Relaxed structures: Cmcm NiB(010) on R-3m LiPb(01-12)

6 cells of NiB(010) on 3 of LiPb(01-12), with [001] along [2-201]; the film is strained by +3.0% and −1.2% in the plane and −0.2% along its normal. The learned potential PET-MAD placed the film on the substrate, for up to three pairs of terminations. DFT then relaxed up to 6 Å on each side of the interface, with the rest of the substrate held and the rest of the film rigid, and the same atoms of each slab alone.

The interface (36 B, 15 Li, 36 Ni and 15 Pb atoms), relaxed in r2SCAN+rVV10:
102
Lattice="3.5212 4.9729 0 -7.0423 4.9729 0 0 0 34.56" pbc="T T F"
Pb -1.748 2.499 6.645
Li -7.026 4.984 6.643
Li -3.505 4.984 6.643
Li 0.016 4.984 6.643
Pb -5.269 7.472 6.645
Pb -1.748 7.472 6.645
Pb -5.265 4.987 9.089
Pb -1.744 4.987 9.089
Pb 1.777 4.986 9.089
Li -3.502 2.501 9.173
Li 0.019 2.501 9.173
Li -3.502 7.474 9.173
Pb -1.742 2.486 11.617
Li -7.023 4.973 11.617
Li -3.502 4.973 11.617
Li 0.019 4.973 11.617
Pb -5.263 7.459 11.617
Pb -1.742 7.459 11.617
Li -0.024 2.466 14.004
Li -3.477 7.516 14.007
Li -3.501 2.512 14.141
Pb -5.259 4.984 14.08
Pb -1.744 5 14.055
Pb 1.756 4.999 14.081
Pb 1.756 2.509 16.37
Li -0.01 0.024 16.545
Pb -1.539 2.768 16.653
Pb -1.973 7.257 16.652
Li -3.821 4.753 16.834
Li 0.31 5.275 16.832
Ni -3.519 2.534 18.703
Ni 0.567 3.364 18.718
Ni -1.757 5.021 18.712
Ni -4.082 6.677 18.718
Ni -1.162 0.869 18.766
Ni -5.873 4.2 18.767
B 0.899 1.272 19.215
B 2.63 3.798 19.212
B -3.812 4.612 19.232
B 0.298 5.429 19.232
B -1.478 2.957 19.299
B -2.038 7.086 19.3
B 0.004 0.048 20.23
B -2.358 1.701 20.228
B 1.764 2.536 20.194
B -4.678 3.368 20.229
B -0.59 4.205 20.228
B -2.924 5.837 20.228
Ni -0.269 2.117 20.818
Ni -2.653 3.783 20.834
Ni 1.47 4.602 20.824
Ni -4.984 5.441 20.824
Ni -0.862 6.259 20.834
Ni -3.246 7.926 20.817
Ni 0.003 0.049 22.307
Ni -2.336 1.711 22.31
Ni 1.764 2.535 22.3
Ni -4.7 3.36 22.31
Ni -0.584 4.188 22.309
Ni -2.931 5.856 22.309
B -0.287 2.12 22.886
B -2.643 3.782 22.891
B 1.469 4.607 22.887
B -4.987 5.437 22.887
B -0.876 6.263 22.891
B -3.231 7.925 22.886
B -1.171 0.877 23.88
B -3.518 2.535 23.88
B 0.59 3.364 23.88
B -5.865 4.192 23.88
B -1.757 5.021 23.88
B -4.105 6.679 23.88
Ni 0.877 1.29 24.443
Ni -1.47 2.948 24.443
Ni 2.638 3.777 24.443
Ni -3.818 4.606 24.443
Ni 0.29 5.434 24.443
Ni -2.057 7.092 24.443
Ni -1.177 0.875 25.928
Ni -3.524 2.533 25.928
Ni 0.584 3.361 25.928
Ni -5.872 4.19 25.928
Ni -1.764 5.019 25.928
Ni -4.111 6.677 25.928
B 0.884 1.292 26.536
B -1.464 2.949 26.536
B 2.645 3.778 26.536
B -3.811 4.607 26.536
B 0.297 5.436 26.536
B -2.05 7.093 26.536
B 0.003 0.049 27.548
B -2.345 1.707 27.548
B 1.764 2.535 27.548
B -4.692 3.364 27.548
B -0.584 4.193 27.548
B -2.931 5.851 27.548
Ni -0.29 2.119 27.959
Ni -2.637 3.777 27.959
Ni 1.471 4.606 27.959
Ni -4.984 5.435 27.959
Ni -0.876 6.263 27.959
Ni -3.224 7.921 27.959

The strained slab of Cmcm NiB(010) alone (36 B and 36 Ni atoms), relaxed in r2SCAN+rVV10:
72
Lattice="3.5212 4.9729 0 -7.0423 4.9729 0 0 0 22.4" pbc="T T F"
Ni -1.174 0.882 6.631
Ni -3.521 2.54 6.631
Ni 0.587 3.369 6.631
Ni -5.868 4.197 6.631
Ni -1.76 5.026 6.631
Ni -4.108 6.684 6.631
B 0.881 1.297 7.019
B -1.467 2.954 7.019
B 2.641 3.783 7.019
B -3.814 4.612 7.019
B 0.294 5.441 7.019
B -2.054 7.098 7.019
B 0 0.053 8.032
B -2.347 1.711 8.032
B 1.761 2.54 8.032
B -4.695 3.369 8.032
B -0.587 4.197 8.032
B -2.934 5.855 8.032
Ni -0.293 2.125 8.654
Ni -2.641 3.783 8.654
Ni 1.467 4.612 8.654
Ni -4.988 5.441 8.654
Ni -0.88 6.269 8.654
Ni -3.228 7.927 8.654
Ni 0 0.053 10.125
Ni -2.347 1.711 10.125
Ni 1.761 2.54 10.125
Ni -4.695 3.368 10.125
Ni -0.587 4.197 10.125
Ni -2.934 5.855 10.125
B -0.294 2.126 10.701
B -2.642 3.783 10.701
B 1.466 4.612 10.701
B -4.989 5.441 10.701
B -0.881 6.27 10.701
B -3.229 7.927 10.701
B -1.173 0.881 11.693
B -3.521 2.539 11.693
B 0.587 3.368 11.693
B -5.868 4.197 11.693
B -1.76 5.026 11.693
B -4.108 6.683 11.693
Ni 0.875 1.294 12.256
Ni -1.473 2.952 12.256
Ni 2.635 3.781 12.256
Ni -3.82 4.61 12.256
Ni 0.288 5.439 12.256
Ni -2.06 7.096 12.256
Ni -1.18 0.879 13.74
Ni -3.527 2.537 13.74
Ni 0.581 3.366 13.74
Ni -5.874 4.194 13.74
Ni -1.766 5.023 13.74
Ni -4.114 6.681 13.74
B 0.881 1.296 14.349
B -1.466 2.954 14.349
B 2.642 3.782 14.349
B -3.814 4.611 14.349
B 0.294 5.44 14.349
B -2.053 7.098 14.349
B 0 0.053 15.36
B -2.347 1.711 15.36
B 1.761 2.54 15.36
B -4.695 3.369 15.36
B -0.587 4.197 15.36
B -2.934 5.855 15.36
Ni -0.292 2.124 15.772
Ni -2.64 3.781 15.772
Ni 1.468 4.61 15.772
Ni -4.987 5.439 15.772
Ni -0.879 6.268 15.772
Ni -3.227 7.925 15.772
